Relaxed point defects in Cu3Si (P63/mmc)

Each is one defect in a periodic cell, named by the atoms that it adds and removes. Nearby atoms may have rearranged, and its site needn't be the most stable one. Unless it was free, the lattice is the bulk crystal's, which may come from another functional.

One interstitial C atom (CCu54Si18), relaxed in PBEsol with the lattice free:
73
Lattice="0.0389 -8.894 -0.0012 -7.6441 -4.4133 -0.0024 -0.0028 -0.0016 -12.3318" pbc="T T T"
Si -7.594 -10.331 -11.279
Cu -5.051 -10.349 -11.276
Cu -6.338 -8.107 -11.288
Cu -3.777 -8.1 -11.263
Cu -1.219 -8.122 -11.301
Cu -7.602 -5.894 -11.303
Si -5.058 -5.897 -11.277
Cu -2.504 -5.921 -11.287
Cu -3.802 -3.686 -11.275
Cu -1.217 -3.707 -11.262
Cu -6.362 -3.677 -11.246
Si -2.534 -1.466 -11.238
Cu -7.594 -11.804 -9.229
Cu -6.33 -9.599 -9.246
Cu -3.761 -9.604 -9.226
Si -7.611 -7.368 -9.239
Cu -5.062 -7.369 -9.234
Si -2.501 -7.393 -9.238
Cu -6.333 -5.16 -9.228
Cu -3.792 -5.168 -9.245
Cu -1.227 -5.185 -9.233
Si -5.071 -2.931 -9.23
Cu -2.511 -2.941 -9.225
Cu -1.255 -0.728 -9.248
Cu -5.062 -10.355 -7.208
Si -7.606 -10.341 -7.196
Cu -6.346 -8.111 -7.2
Cu -3.781 -8.128 -7.188
Cu -1.24 -8.135 -7.205
Cu -7.624 -5.905 -7.206
Si -5.072 -5.902 -7.195
Cu -2.511 -5.926 -7.198
Cu -6.357 -3.674 -7.183
Cu -3.812 -3.692 -7.206
Cu -1.243 -3.696 -7.187
Si -2.541 -1.471 -7.202
Cu -6.356 -9.589 -5.171
Cu -3.771 -9.61 -5.158
Si -7.623 -7.378 -5.157
Si -2.515 -7.399 -5.155
Cu -3.796 -5.196 -5.17
Si -5.078 -2.935 -5.194
Cu -2.522 -2.946 -5.157
Cu -1.249 -0.725 -5.185
Cu -5.069 -7.374 -5.146
Cu 0.029 -7.401 -5.13
Cu -6.353 -5.174 -5.131
Cu -1.235 -5.188 -5.144
Cu -5.2 -10.306 -3.164
Cu -3.839 -3.836 -3.163
Si -2.518 -1.457 -3.196
Cu -1.286 -8.173 -3.067
Cu -6.344 -8.081 -3.086
Cu -3.795 -8.093 -3.096
Si -5.09 -5.911 -3.084
Cu -2.484 -5.939 -3.085
Si 0.022 -5.939 -3.083
Cu -6.405 -3.702 -3.102
Cu -1.22 -3.726 -3.094
Cu -0.035 -1.513 -3.066
C -3.804 -2.2 -2.05
Cu -7.535 -11.781 -1.035
Cu -6.35 -9.568 -1.007
Si -7.592 -7.355 -1.018
Cu -5.086 -7.355 -1.016
Si -2.48 -7.383 -1.017
Cu -3.775 -5.201 -1.005
Cu -1.226 -5.213 -1.015
Cu -6.284 -5.121 -1.034
Cu -1.204 -0.698 -0.998
Cu -3.731 -9.458 -0.938
Cu -2.37 -2.988 -0.937
Si -5.091 -2.943 -0.904
